Relaxed structures from a DFT study of a Ge vacancy near the interface of pseudomorphic Si0.75Ge0.25 on Si(001)

They can include metastable forms and reference structures, such as a clean host or a free molecule. Learned potentials proposed many of the starting structures, and made any amorphous part.

A periodic cell (Ge29Si210, charge -3, net moment 1 μB), relaxed in r2SCAN:
239
Lattice="12.174 0 0 0 12.174 0 0 0 32.9198" pbc="T T T"
Si 7.893 0.593 0.715
Si 11.547 1.849 0.713
Si 3.023 3.026 0.73
Si 6.661 4.278 0.714
Ge 10.328 5.467 0.732
Si 1.815 6.678 0.728
Si 5.453 7.916 0.729
Ge 9.101 9.133 0.741
Ge 0.614 10.306 0.713
Si 4.25 11.553 0.744
Ge 12.163 0.02 2.116
Si 3.635 1.208 2.107
Ge 7.28 2.435 2.118
Si 10.948 3.625 2.13
Si 2.385 4.841 2.086
Si 6.076 6.096 2.084
Si 9.729 7.298 2.14
Si 1.213 8.472 2.13
Si 4.831 9.719 2.122
Si 8.439 10.973 2.125
Si 1.841 0.602 3.498
Si 5.433 1.791 3.505
Si 9.139 3.023 3.505
Si 0.583 4.261 3.488
Ge 4.219 5.48 3.48
Si 7.885 6.701 3.458
Si 11.562 7.883 3.493
Si 3.017 9.106 3.511
Si 6.631 10.35 3.509
Ge 10.278 11.563 3.528
Si 7.268 8.501 4.821
Si 10.95 9.693 4.847
Si 2.447 10.958 4.85
Si 6.029 0 4.9
Si 9.692 1.239 4.93
Ge 1.179 2.42 4.909
Ge 4.819 3.61 4.936
Ge 8.501 4.872 4.88
Si 12.157 6.068 4.88
Si 3.566 7.279 4.907
Ge 5.453 7.864 6.242
Ge 9.112 9.073 6.227
Ge 0.604 10.341 6.23
Si 7.849 0.638 6.258
Si 11.505 1.812 6.315
Si 6.675 4.243 6.294
Si 10.36 5.462 6.266
Si 1.777 6.608 6.311
Si 4.189 11.629 6.284
Si 2.978 3.025 6.364
Si 9.701 7.241 7.641
Si 1.191 8.477 7.602
Ge 4.867 9.779 7.627
Ge 8.531 10.975 7.638
Si 7.25 2.433 7.66
Si 10.924 3.663 7.662
Si 6.03 6.025 7.669
Si 0.002 12.163 7.655
Si 3.52 1.213 7.757
Si 2.299 4.776 7.771
Si 5.415 1.847 9.019
Si 9.104 3.011 9.002
Si 4.196 5.389 9.031
Si 7.877 6.63 8.996
Ge 11.542 7.906 9.025
Ge 3.001 9.12 9.014
Si 6.708 10.362 9.019
Si 10.376 11.601 9.028
Si 1.647 0.686 9.185
Si 0.482 4.057 9.22
Ge 6.232 0.071 10.395
Si 10.103 1.351 10.351
Si 4.683 3.573 10.448
Si 8.448 4.821 10.371
Si 12.146 6.038 10.389
Ge 3.638 7.244 10.426
Ge 7.324 8.507 10.385
Si 10.991 9.786 10.41
Si 2.406 10.979 10.363
Si 0.432 2.097 10.915
Si 8.184 0.72 11.725
Si 6.607 4.223 11.742
Ge 4.279 11.612 11.748
Si 2.743 2.938 11.78
Ge 10.297 5.47 11.783
Si 1.778 6.639 11.796
Si 5.5 7.871 11.79
Si 9.169 9.18 11.768
Si 0.654 10.368 11.787
Si 0.148 0.208 12.896
Ge 11.149 3.463 12.917
Si 7.406 2.472 13.096
Si 6.105 6.057 13.147
Si 9.711 7.348 13.124
Si 1.258 8.521 13.108
Si 8.616 11.033 13.11
Si 3.644 1.26 13.153
Si 2.437 4.834 13.156
Ge 4.918 9.734 13.162
Si 9.246 3.11 14.412
Si 10.511 11.673 14.357
Si 1.853 0.56 14.48
Ge 5.546 1.841 14.484
Si 0.604 4.272 14.483
Si 4.272 5.476 14.502
Si 7.927 6.715 14.506
Ge 11.575 7.961 14.495
Si 3.05 9.114 14.528
Si 6.795 10.394 14.502
Ge 9.777 1.251 15.824
Si 8.583 4.881 15.837
Si 11.002 9.856 15.826
Ge 1.26 2.433 15.863
Si 4.916 3.684 15.887
Ge 0.039 6.083 15.91
Si 3.688 7.302 15.882
Si 7.35 8.552 15.866
Si 2.46 10.951 15.879
Si 6.128 12.167 15.891
Si 7.941 0.615 17.244
Si 6.756 4.284 17.222
Si 5.518 7.939 17.231
Si 9.187 9.18 17.207
Si 0.636 10.37 17.246
Si 4.288 11.565 17.238
Si 11.594 1.843 17.269
Si 3.104 3.058 17.255
Si 10.351 5.487 17.27
Si 1.888 6.715 17.281
Si 0.026 0.014 18.621
Si 3.69 1.223 18.609
Si 7.338 2.451 18.598
Si 10.977 3.663 18.626
Si 2.477 4.875 18.625
Si 6.13 6.106 18.594
Si 9.771 7.342 18.595
Si 1.247 8.543 18.618
Si 4.897 9.749 18.612
Si 8.552 10.969 18.609
Si 1.858 0.622 19.977
Si 5.514 1.837 19.971
Si 9.153 3.051 19.983
Si 0.637 4.273 19.98
Si 4.304 5.493 19.974
Si 7.945 6.726 19.967
Si 11.593 7.925 19.976
Si 3.07 9.15 19.982
Si 6.724 10.358 19.975
Si 10.374 11.572 19.981
Si 6.113 0.01 21.34
Si 9.758 1.223 21.347
Si 1.24 2.444 21.343
Si 4.898 3.662 21.339
Si 8.543 4.888 21.334
Si 0.022 6.097 21.343
Si 3.676 7.315 21.34
Si 7.324 8.534 21.346
Si 10.977 9.746 21.346
Si 2.459 10.972 21.348
Si 7.933 0.613 22.712
Si 11.585 1.834 22.708
Si 3.066 3.056 22.704
Si 6.72 4.273 22.705
Si 10.367 5.487 22.706
Si 1.847 6.706 22.706
Si 5.496 7.924 22.709
Si 9.149 9.137 22.712
Si 0.628 10.358 22.709
Si 4.285 11.579 22.709
Si 0.012 0.006 24.076
Si 3.667 1.228 24.072
Si 7.319 2.442 24.072
Si 10.969 3.658 24.073
Si 2.448 4.877 24.071
Si 6.099 6.093 24.073
Si 9.752 7.307 24.075
Si 1.23 8.528 24.074
Si 4.883 9.748 24.073
Si 8.535 10.961 24.079
Si 1.837 0.618 25.438
Si 5.491 1.833 25.438
Si 9.142 3.046 25.44
Si 0.62 4.268 25.438
Si 4.271 5.484 25.438
Si 7.924 6.698 25.441
Si 11.576 7.918 25.44
Si 3.054 9.139 25.438
Si 6.706 10.351 25.442
Si 10.359 11.571 25.444
Si 6.089 0.003 26.804
Si 9.743 1.22 26.81
Si 1.221 2.44 26.805
Si 4.873 3.655 26.803
Si 8.523 4.867 26.806
Si 0.002 6.089 26.806
Si 3.655 7.309 26.801
Si 7.309 8.522 26.805
Si 10.96 9.741 26.807
Si 2.438 10.963 26.804
Si 7.911 0.609 28.171
Si 11.568 1.832 28.174
Si 3.047 3.048 28.169
Si 6.694 4.258 28.173
Si 10.347 5.475 28.171
Si 1.828 6.701 28.169
Si 5.48 7.911 28.166
Si 9.132 9.133 28.173
Si 0.612 10.352 28.169
Si 4.261 11.569 28.172
Si 12.172 0.001 29.537
Si 3.646 1.22 29.539
Si 7.292 2.428 29.541
Si 10.949 3.651 29.545
Si 2.432 4.872 29.533
Si 6.074 6.082 29.534
Si 9.728 7.298 29.533
Si 1.214 8.525 29.536
Si 4.866 9.735 29.529
Si 8.514 10.957 29.54
Si 1.821 0.608 30.905
Si 5.465 1.822 30.915
Si 9.115 3.036 30.905
Si 0.608 4.263 30.902
Si 4.25 5.477 30.909
Si 7.895 6.693 30.897
Si 11.555 7.908 30.891
Si 3.045 9.125 30.901
Si 6.683 10.346 30.902
Si 10.342 11.572 30.9
Si 10.937 9.732 32.241
Si 9.724 1.213 32.28
Si 1.205 2.434 32.27
Si 4.842 3.647 32.279
Si 8.478 4.859 32.256
Si 0.006 6.093 32.26
Si 3.636 7.3 32.281
Si 7.261 8.508 32.261
Si 2.459 10.957 32.258
Si 6.069 12.162 32.28

A periodic cell (Ge29Si210, charge -3, net moment 1 μB), relaxed in r2SCAN:
239
Lattice="12.174 0 0 0 12.174 0 0 0 32.9198" pbc="T T T"
Si 7.932 0.609 0.707
Si 11.582 1.862 0.713
Si 3.062 3.041 0.738
Si 6.701 4.303 0.72
Ge 10.36 5.481 0.737
Si 1.851 6.691 0.736
Si 5.489 7.939 0.729
Ge 9.137 9.145 0.733
Ge 0.645 10.321 0.709
Si 4.29 11.578 0.739
Ge 0.035 0.037 2.115
Si 3.691 1.228 2.116
Ge 7.337 2.454 2.109
Si 10.995 3.642 2.132
Si 2.442 4.86 2.098
Si 6.135 6.133 2.092
Si 9.769 7.32 2.142
Si 1.253 8.495 2.129
Si 4.889 9.755 2.116
Si 8.497 10.992 2.113
Si 1.891 0.623 3.496
Si 5.508 1.807 3.505
Si 9.189 3.042 3.507
Si 0.633 4.283 3.489
Ge 4.292 5.502 3.487
Si 7.937 6.746 3.484
Si 11.6 7.909 3.494
Si 3.068 9.15 3.486
Si 6.704 10.375 3.502
Ge 10.328 11.586 3.529
Si 6.143 0.023 4.898
Si 9.753 1.262 4.935
Ge 1.239 2.443 4.908
Ge 4.933 3.631 4.939
Ge 8.553 4.897 4.878
Si 0.029 6.095 4.874
Si 3.644 7.34 4.87
Si 7.346 8.564 4.858
Si 10.996 9.722 4.856
Si 2.5 10.984 4.851
Si 1.85 6.694 6.244
Ge 5.512 7.909 6.241
Ge 0.646 10.375 6.237
Si 4.298 11.63 6.23
Si 7.942 0.674 6.308
Si 11.563 1.844 6.318
Si 3.073 3.054 6.318
Si 6.784 4.239 6.347
Si 10.401 5.487 6.261
Ge 9.183 9.165 6.299
Si 2.44 4.884 7.643
Si 6.1 6.062 7.649
Si 9.739 7.266 7.636
Si 1.234 8.508 7.602
Ge 4.935 9.818 7.644
Si 0.04 0.02 7.668
Si 3.717 1.235 7.66
Si 10.95 3.685 7.662
Si 7.456 2.461 7.764
Ge 8.672 11.094 7.777
Si 1.862 0.66 8.993
Si 5.549 1.866 9.015
Si 0.619 4.245 9
Si 4.27 5.441 9.001
Si 7.916 6.658 8.993
Ge 11.572 7.913 9.016
Ge 3.033 9.165 9.019
Si 6.776 10.408 9.049
Si 9.331 2.943 9.218
Si 10.531 11.775 9.26
Si 0.91 2.334 10.347
Si 8.471 4.829 10.342
Ge 6.307 0.101 10.446
Si 4.774 3.609 10.395
Si 12.165 6.048 10.383
Ge 3.65 7.265 10.412
Ge 7.334 8.518 10.391
Si 10.997 9.773 10.408
Si 2.413 11.015 10.384
Si 10.631 1.459 11.008
Si 2.839 2.98 11.686
Si 6.642 4.224 11.739
Ge 4.3 11.614 11.746
Si 8.262 0.732 11.817
Ge 10.283 5.477 11.759
Si 1.779 6.654 11.778
Si 5.495 7.873 11.789
Si 9.16 9.184 11.784
Si 0.622 10.356 11.791
Si 11.958 0.072 12.914
Ge 10.842 3.387 12.905
Si 3.525 1.232 13.11
Si 7.295 2.429 13.129
Si 2.367 4.807 13.104
Si 6.058 6.037 13.137
Si 9.675 7.333 13.125
Si 1.221 8.51 13.109
Ge 4.858 9.713 13.167
Si 8.511 10.986 13.16
Si 1.654 0.558 14.361
Si 0.496 4.149 14.364
Ge 5.407 1.82 14.479
Si 9.071 3.089 14.5
Si 4.2 5.444 14.48
Si 7.872 6.691 14.505
Ge 11.527 7.931 14.493
Si 2.989 9.095 14.528
Si 6.704 10.35 14.531
Si 10.356 11.529 14.486
Ge 1.165 2.389 15.83
Ge 12.134 5.991 15.83
Si 2.341 10.96 15.809
Ge 9.68 1.208 15.856
Si 4.827 3.665 15.888
Si 8.48 4.878 15.887
Si 3.617 7.267 15.868
Si 7.276 8.51 15.881
Si 10.918 9.756 15.907
Si 6.032 12.148 15.886
Si 3.011 3.031 17.236
Si 6.657 4.263 17.245
Si 1.802 6.654 17.235
Si 5.442 7.895 17.233
Si 0.576 10.341 17.247
Si 4.178 11.549 17.203
Si 7.843 0.587 17.259
Si 11.516 1.81 17.267
Si 10.294 5.454 17.263
Si 9.097 9.114 17.253
Si 3.614 1.2 18.594
Si 7.263 2.428 18.609
Si 10.917 3.635 18.625
Si 2.402 4.845 18.614
Si 6.052 6.08 18.616
Si 9.711 7.292 18.618
Si 1.188 8.497 18.591
Si 4.814 9.729 18.584
Si 8.475 10.94 18.616
Si 12.139 12.161 18.619
Si 1.796 0.599 19.975
Si 5.44 1.812 19.969
Si 9.092 3.027 19.983
Si 0.576 4.25 19.981
Si 4.229 5.464 19.979
Si 7.882 6.685 19.979
Si 11.542 7.902 19.974
Si 3.008 9.11 19.966
Si 6.645 10.331 19.966
Si 10.31 11.55 19.977
Si 9.71 1.203 21.345
Si 1.193 2.425 21.344
Si 4.842 3.639 21.341
Si 8.494 4.859 21.345
Si 12.151 6.08 21.344
Si 3.625 7.293 21.341
Si 7.271 8.513 21.34
Si 10.931 9.728 21.341
Si 2.409 10.943 21.334
Si 6.057 12.162 21.335
Si 7.886 0.594 22.706
Si 11.541 1.817 22.707
Si 3.019 3.036 22.709
Si 6.671 4.248 22.708
Si 10.325 5.47 22.707
Si 1.803 6.69 22.71
Si 5.453 7.901 22.708
Si 9.104 9.121 22.704
Si 0.586 10.341 22.705
Si 4.235 11.554 22.703
Si 3.635 1.209 24.07
Si 7.288 2.424 24.072
Si 10.941 3.646 24.073
Si 2.419 4.864 24.074
Si 6.07 6.078 24.073
Si 9.722 7.298 24.072
Si 1.201 8.518 24.074
Si 4.854 9.732 24.071
Si 8.505 10.948 24.074
Si 12.158 12.168 24.074
Si 1.812 0.606 25.439
Si 5.463 1.818 25.437
Si 9.117 3.035 25.438
Si 0.595 4.258 25.44
Si 4.247 5.473 25.439
Si 7.9 6.687 25.439
Si 11.55 7.909 25.439
Si 3.03 9.129 25.438
Si 6.682 10.34 25.439
Si 10.334 11.561 25.44
Si 9.735 1.216 26.808
Si 1.213 2.436 26.806
Si 4.864 3.648 26.802
Si 8.515 4.863 26.804
Si 12.168 6.086 26.806
Si 3.646 7.303 26.801
Si 7.301 8.517 26.803
Si 10.951 9.738 26.806
Si 2.43 10.958 26.805
Si 6.08 12.169 26.804
Si 7.907 0.607 28.169
Si 11.565 1.829 28.173
Si 3.043 3.046 28.171
Si 6.69 4.256 28.17
Si 10.343 5.473 28.169
Si 1.825 6.699 28.17
Si 5.476 7.909 28.166
Si 9.128 9.13 28.171
Si 0.608 10.349 28.169
Si 4.257 11.568 28.173
Si 0.011 0.005 29.535
Si 3.659 1.226 29.541
Si 7.304 2.433 29.538
Si 10.963 3.655 29.545
Si 2.443 4.877 29.536
Si 6.085 6.085 29.534
Si 9.74 7.302 29.532
Si 1.226 8.528 29.537
Si 4.877 9.738 29.529
Si 8.526 10.961 29.537
Si 1.838 0.616 30.906
Si 5.484 1.835 30.916
Si 9.132 3.043 30.903
Si 0.625 4.268 30.906
Si 4.265 5.486 30.912
Si 7.911 6.7 30.895
Si 11.572 7.91 30.891
Si 3.061 9.132 30.903
Si 6.698 10.354 30.898
Si 10.359 11.577 30.895
Si 10.968 9.742 32.235
Si 6.102 0.005 32.273
Si 9.758 1.225 32.274
Si 1.239 2.445 32.275
Si 4.876 3.665 32.286
Si 8.51 4.872 32.255
Si 0.036 6.103 32.266
Si 3.665 7.314 32.286
Si 7.29 8.522 32.256
Si 2.49 10.971 32.258

A periodic cell (Ge29Si210, charge -3, net moment 1 μB), relaxed in r2SCAN:
239
Lattice="12.174 0 0 0 12.174 0 0 0 32.9198" pbc="T T T"
Si 7.926 0.579 0.688
Si 11.57 1.839 0.704
Si 3.041 3.018 0.72
Si 6.684 4.277 0.699
Ge 10.345 5.464 0.729
Si 1.825 6.678 0.715
Si 5.468 7.91 0.705
Ge 9.121 9.123 0.72
Ge 0.632 10.296 0.698
Si 4.275 11.556 0.711
Ge 0.018 0.007 2.102
Si 3.662 1.194 2.088
Ge 7.324 2.422 2.078
Si 10.973 3.617 2.118
Si 2.403 4.841 2.061
Si 6.111 6.102 2.064
Si 9.753 7.301 2.133
Si 1.235 8.472 2.124
Si 4.857 9.726 2.078
Si 8.473 10.96 2.1
Ge 4.244 5.49 3.432
Si 1.873 0.58 3.486
Si 5.489 1.763 3.451
Si 9.166 3.007 3.486
Si 0.612 4.253 3.471
Si 7.917 6.703 3.456
Si 11.584 7.884 3.493
Si 3.053 9.138 3.473
Si 6.663 10.319 3.463
Ge 10.311 11.542 3.51
Ge 4.88 3.601 4.832
Si 3.644 7.327 4.837
Si 7.312 8.51 4.824
Si 6.066 12.128 4.84
Si 9.716 1.213 4.901
Ge 1.214 2.403 4.879
Ge 8.54 4.862 4.857
Si 0.017 6.061 4.861
Si 10.981 9.694 4.863
Si 2.463 10.949 4.869
Si 7.87 0.571 6.202
Si 6.688 4.239 6.234
Si 1.854 6.694 6.198
Ge 5.505 7.86 6.242
Si 11.532 1.789 6.279
Si 3.075 3.003 6.252
Si 10.398 5.431 6.255
Ge 9.149 9.082 6.256
Ge 0.616 10.341 6.284
Si 4.253 11.6 6.254
Si 7.222 2.376 7.519
Si 2.532 4.877 7.51
Si 10.967 3.612 7.637
Si 9.746 7.216 7.628
Si 1.209 8.447 7.629
Ge 4.903 9.761 7.643
Si 12.157 0.012 7.701
Si 3.604 1.21 7.684
Si 6.133 6.019 7.661
Ge 8.573 10.991 7.693
Si 0.762 4.252 8.85
Si 9.027 2.899 8.865
Si 5.465 1.83 8.989
Si 4.284 5.431 8.985
Si 7.989 6.544 9.019
Ge 3.002 9.147 9.029
Si 1.751 0.7 9.092
Ge 11.554 7.818 9.063
Si 6.746 10.311 9.055
Si 10.39 11.629 9.16
Si 8.614 4.666 10.322
Si 0.022 5.87 10.347
Ge 6.143 0.01 10.402
Si 1.096 2.568 10.443
Si 4.874 3.636 10.398
Ge 3.641 7.249 10.417
Ge 7.369 8.413 10.404
Si 10.971 9.703 10.448
Si 2.339 10.998 10.394
Si 9.814 1.368 10.481
Ge 10.901 3.799 11.092
Si 3.002 3.076 11.735
Si 6.753 4.214 11.719
Si 8.016 0.577 11.787
Si 1.754 6.648 11.767
Si 5.507 7.836 11.794
Si 9.231 8.907 11.837
Si 0.571 10.412 11.822
Ge 4.209 11.587 11.761
Si 12.064 0.24 12.9
Si 3.569 1.263 13.133
Si 7.331 2.415 13.128
Si 1.211 8.533 13.106
Si 8.591 10.852 13.141
Si 2.429 4.883 13.153
Si 6.124 6.02 13.151
Ge 4.88 9.701 13.165
Si 9.826 6.986 13.284
Ge 10.665 4.506 13.36
Si 1.702 0.595 14.395
Si 10.423 11.613 14.414
Ge 5.452 1.841 14.505
Si 9.05 3.181 14.547
Si 0.586 4.38 14.53
Si 4.261 5.486 14.515
Si 3.001 9.116 14.528
Si 6.74 10.359 14.525
Si 7.89 6.686 14.579
Ge 11.572 7.973 14.569
Ge 9.729 1.26 15.83
Ge 1.164 2.446 15.838
Si 2.39 10.996 15.829
Si 4.848 3.689 15.914
Si 3.661 7.316 15.897
Si 7.307 8.544 15.902
Si 10.942 9.849 15.895
Si 6.076 12.164 15.89
Si 8.428 4.898 15.997
Ge 0.065 6.145 16.021
Si 7.883 0.634 17.247
Si 3.019 3.071 17.248
Si 4.222 11.575 17.22
Si 11.534 1.853 17.283
Si 6.628 4.286 17.336
Si 10.313 5.493 17.301
Si 5.477 7.942 17.262
Si 9.136 9.167 17.253
Si 0.608 10.389 17.253
Si 1.905 6.749 17.362
Si 12.164 0.026 18.629
Si 3.634 1.232 18.6
Si 7.278 2.44 18.642
Si 9.73 7.34 18.635
Si 4.846 9.77 18.615
Si 8.507 10.986 18.617
Si 10.933 3.669 18.651
Si 2.443 4.875 18.662
Si 6.054 6.129 18.663
Si 1.226 8.583 18.653
Si 1.819 0.634 19.987
Si 5.452 1.831 19.992
Si 9.108 3.054 20.003
Si 0.596 4.28 20.002
Si 4.249 5.497 20.032
Si 7.902 6.726 20
Si 11.564 7.939 19.992
Si 3.043 9.173 20.015
Si 6.679 10.373 19.979
Si 10.336 11.583 19.986
Si 6.071 0.012 21.357
Si 9.727 1.228 21.36
Si 1.21 2.452 21.358
Si 4.866 3.66 21.367
Si 8.508 4.889 21.357
Si 12.166 6.11 21.358
Si 3.633 7.332 21.372
Si 7.288 8.55 21.356
Si 10.945 9.76 21.355
Si 2.43 10.993 21.369
Si 7.901 0.618 22.719
Si 11.557 1.838 22.718
Si 3.035 3.058 22.724
Si 6.691 4.27 22.726
Si 10.339 5.493 22.716
Si 1.812 6.715 22.729
Si 5.469 7.931 22.723
Si 9.119 9.148 22.718
Si 0.599 10.367 22.719
Si 4.254 11.584 22.731
Si 12.165 0.014 24.085
Si 3.646 1.234 24.09
Si 7.301 2.442 24.085
Si 10.95 3.665 24.08
Si 2.426 4.884 24.084
Si 6.079 6.099 24.082
Si 9.728 7.317 24.078
Si 1.204 8.54 24.086
Si 4.86 9.752 24.087
Si 8.512 10.969 24.086
Si 1.819 0.619 25.447
Si 5.475 1.835 25.449
Si 9.127 3.049 25.445
Si 0.602 4.27 25.445
Si 4.255 5.486 25.444
Si 7.908 6.701 25.444
Si 11.554 7.922 25.445
Si 3.035 9.14 25.447
Si 6.688 10.355 25.448
Si 10.341 11.575 25.448
Si 6.081 0.006 26.809
Si 9.736 1.225 26.812
Si 1.212 2.444 26.808
Si 4.866 3.659 26.808
Si 8.515 4.872 26.806
Si 12.166 6.094 26.807
Si 3.645 7.311 26.805
Si 7.3 8.525 26.806
Si 10.949 9.746 26.808
Si 2.43 10.966 26.808
Si 7.908 0.611 28.17
Si 11.564 1.831 28.174
Si 3.042 3.046 28.169
Si 6.691 4.26 28.171
Si 10.342 5.475 28.169
Si 1.822 6.698 28.168
Si 5.475 7.91 28.165
Si 9.126 9.133 28.17
Si 0.607 10.35 28.167
Si 4.256 11.569 28.173
Si 0.004 0.001 29.529
Si 3.652 1.222 29.536
Si 7.299 2.433 29.535
Si 10.954 3.653 29.541
Si 2.432 4.871 29.53
Si 6.076 6.082 29.532
Si 9.729 7.3 29.526
Si 1.216 8.523 29.53
Si 4.869 9.734 29.523
Si 8.52 10.959 29.534
Si 1.828 0.604 30.897
Si 5.477 1.825 30.904
Si 9.126 3.034 30.899
Si 0.614 4.26 30.899
Si 4.253 5.471 30.901
Si 7.902 6.69 30.888
Si 11.56 7.902 30.88
Si 3.051 9.119 30.89
Si 6.691 10.343 30.889
Si 10.354 11.566 30.888
Si 8.497 4.86 32.246
Si 7.275 8.508 32.245
Si 10.954 9.728 32.226
Si 2.473 10.952 32.243
Si 9.75 1.208 32.263
Si 1.221 2.43 32.261
Si 4.858 3.647 32.272
Si 0.014 6.092 32.252
Si 3.645 7.294 32.268
Si 6.091 12.165 32.258

A periodic cell (Ge29Si210, charge -2), relaxed in r2SCAN:
239
Lattice="12.174 0 0 0 12.174 0 0 0 32.9198" pbc="T T T"
Si 7.894 0.592 0.715
Si 11.548 1.846 0.713
Si 3.024 3.024 0.73
Si 6.662 4.276 0.714
Ge 10.329 5.465 0.731
Si 1.816 6.676 0.727
Si 5.454 7.914 0.728
Ge 9.102 9.131 0.741
Ge 0.615 10.305 0.713
Si 4.251 11.551 0.743
Ge 12.164 0.018 2.116
Si 3.636 1.206 2.106
Ge 7.281 2.433 2.118
Si 10.949 3.623 2.13
Si 2.387 4.84 2.086
Si 6.077 6.094 2.084
Si 9.731 7.296 2.139
Si 1.215 8.471 2.129
Si 4.833 9.717 2.121
Si 8.44 10.971 2.125
Si 1.842 0.6 3.498
Si 5.434 1.789 3.505
Si 9.139 3.021 3.505
Si 0.584 4.259 3.488
Ge 4.221 5.478 3.48
Si 7.887 6.699 3.458
Si 11.563 7.881 3.492
Si 3.019 9.104 3.509
Si 6.631 10.348 3.509
Ge 10.279 11.56 3.528
Si 7.269 8.499 4.821
Si 10.951 9.691 4.847
Si 2.448 10.956 4.849
Si 9.692 1.237 4.93
Ge 1.179 2.418 4.909
Ge 4.82 3.608 4.936
Ge 8.502 4.871 4.88
Si 12.159 6.066 4.88
Si 3.567 7.278 4.907
Si 6.029 12.173 4.9
Ge 5.454 7.863 6.241
Ge 9.112 9.071 6.227
Ge 0.605 10.339 6.229
Si 7.849 0.636 6.258
Si 11.506 1.81 6.314
Si 6.676 4.242 6.293
Si 10.361 5.46 6.265
Si 1.778 6.607 6.31
Si 4.189 11.627 6.284
Si 2.978 3.024 6.363
Si 9.702 7.239 7.641
Si 1.191 8.475 7.602
Ge 4.868 9.777 7.627
Ge 8.532 10.974 7.638
Si 7.25 2.432 7.661
Si 10.924 3.662 7.661
Si 6.03 6.024 7.669
Si 0.003 12.162 7.653
Si 3.52 1.212 7.757
Si 2.299 4.775 7.771
Si 5.414 1.846 9.02
Si 9.104 3.011 9.002
Si 4.195 5.389 9.031
Si 7.877 6.63 8.995
Ge 11.542 7.905 9.025
Ge 3.001 9.12 9.014
Si 6.708 10.362 9.019
Si 10.377 11.599 9.027
Si 1.647 0.685 9.183
Si 0.481 4.056 9.22
Si 10.104 1.351 10.35
Ge 6.233 0.071 10.395
Si 4.682 3.572 10.448
Si 8.448 4.821 10.372
Si 12.145 6.037 10.39
Ge 3.638 7.244 10.426
Ge 7.325 8.507 10.385
Si 10.991 9.786 10.41
Si 2.407 10.979 10.362
Si 0.433 2.094 10.912
Si 8.184 0.721 11.725
Si 6.606 4.223 11.742
Ge 4.279 11.612 11.747
Si 2.74 2.938 11.78
Ge 10.296 5.469 11.784
Si 1.777 6.64 11.796
Si 5.499 7.871 11.789
Si 9.169 9.181 11.768
Si 0.654 10.369 11.788
Si 0.147 0.209 12.897
Ge 11.147 3.463 12.92
Si 7.406 2.473 13.097
Si 6.104 6.058 13.147
Si 9.711 7.348 13.125
Si 1.257 8.522 13.108
Si 8.616 11.034 13.11
Si 3.643 1.26 13.153
Si 2.435 4.834 13.156
Ge 4.917 9.735 13.162
Si 9.244 3.111 14.414
Si 10.51 11.675 14.357
Si 1.853 0.562 14.481
Ge 5.545 1.843 14.483
Si 0.602 4.273 14.484
Si 4.27 5.477 14.502
Si 7.926 6.716 14.507
Ge 11.574 7.963 14.495
Si 3.049 9.115 14.528
Si 6.795 10.395 14.502
Ge 9.776 1.253 15.825
Si 8.582 4.883 15.838
Si 11.001 9.858 15.827
Ge 1.258 2.434 15.863
Si 4.915 3.685 15.887
Ge 0.038 6.085 15.91
Si 3.686 7.303 15.881
Si 7.349 8.554 15.866
Si 2.459 10.952 15.879
Si 6.127 12.168 15.891
Si 7.94 0.617 17.244
Si 6.754 4.286 17.222
Si 5.517 7.94 17.231
Si 9.186 9.181 17.208
Si 0.635 10.371 17.246
Si 4.288 11.567 17.238
Si 11.592 1.844 17.269
Si 3.103 3.06 17.255
Si 10.35 5.489 17.27
Si 1.887 6.717 17.281
Si 0.026 0.016 18.621
Si 3.69 1.225 18.609
Si 7.337 2.453 18.598
Si 10.976 3.666 18.627
Si 2.476 4.877 18.625
Si 6.129 6.108 18.595
Si 9.769 7.345 18.596
Si 1.246 8.546 18.618
Si 4.896 9.751 18.613
Si 8.55 10.971 18.609
Si 1.857 0.624 19.977
Si 5.513 1.839 19.972
Si 9.151 3.053 19.983
Si 0.636 4.275 19.98
Si 4.303 5.495 19.975
Si 7.944 6.728 19.968
Si 11.592 7.927 19.976
Si 3.069 9.151 19.982
Si 6.723 10.359 19.975
Si 10.373 11.574 19.981
Si 6.113 0.012 21.34
Si 9.757 1.225 21.347
Si 1.24 2.446 21.343
Si 4.898 3.664 21.34
Si 8.542 4.89 21.334
Si 0.021 6.099 21.343
Si 3.675 7.317 21.34
Si 7.323 8.536 21.347
Si 10.976 9.748 21.346
Si 2.459 10.974 21.348
Si 7.933 0.615 22.712
Si 11.584 1.835 22.708
Si 3.066 3.057 22.704
Si 6.719 4.274 22.706
Si 10.366 5.488 22.706
Si 1.847 6.707 22.706
Si 5.495 7.925 22.71
Si 9.149 9.139 22.712
Si 0.628 10.359 22.709
Si 4.284 11.58 22.709
Si 0.011 0.008 24.076
Si 3.666 1.229 24.073
Si 7.319 2.443 24.072
Si 10.968 3.659 24.073
Si 2.448 4.878 24.072
Si 6.099 6.095 24.074
Si 9.752 7.309 24.075
Si 1.23 8.53 24.074
Si 4.882 9.749 24.074
Si 8.535 10.962 24.079
Si 1.837 0.618 25.438
Si 5.49 1.834 25.437
Si 9.142 3.046 25.44
Si 0.619 4.268 25.438
Si 4.271 5.484 25.438
Si 7.924 6.698 25.44
Si 11.576 7.918 25.44
Si 3.054 9.139 25.438
Si 6.705 10.352 25.442
Si 10.359 11.571 25.444
Si 6.089 0.003 26.804
Si 9.743 1.221 26.81
Si 1.221 2.441 26.806
Si 4.874 3.655 26.803
Si 8.523 4.868 26.806
Si 0.003 6.09 26.807
Si 3.655 7.309 26.801
Si 7.31 8.523 26.805
Si 10.961 9.742 26.807
Si 2.439 10.963 26.804
Si 7.911 0.608 28.172
Si 11.569 1.831 28.175
Si 3.048 3.047 28.169
Si 6.694 4.258 28.173
Si 10.347 5.475 28.171
Si 1.829 6.7 28.169
Si 5.48 7.911 28.165
Si 9.132 9.132 28.173
Si 0.612 10.351 28.169
Si 4.261 11.568 28.171
Si -0.001 0 29.536
Si 3.647 1.22 29.539
Si 7.293 2.427 29.541
Si 10.95 3.651 29.545
Si 2.433 4.872 29.533
Si 6.075 6.082 29.534
Si 9.729 7.298 29.533
Si 1.215 8.524 29.536
Si 4.868 9.734 29.529
Si 8.515 10.957 29.54
Si 1.822 0.607 30.905
Si 5.466 1.82 30.915
Si 9.116 3.034 30.905
Si 0.61 4.262 30.901
Si 4.25 5.476 30.908
Si 7.896 6.691 30.896
Si 11.555 7.907 30.891
Si 3.046 9.123 30.9
Si 6.684 10.344 30.902
Si 10.343 11.57 30.9
Si 10.938 9.731 32.242
Si 9.725 1.211 32.28
Si 1.206 2.432 32.27
Si 4.844 3.646 32.279
Si 8.48 4.858 32.256
Si 0.007 6.092 32.26
Si 3.637 7.299 32.28
Si 7.263 8.507 32.261
Si 2.46 10.955 32.257
Si 6.07 12.161 32.279
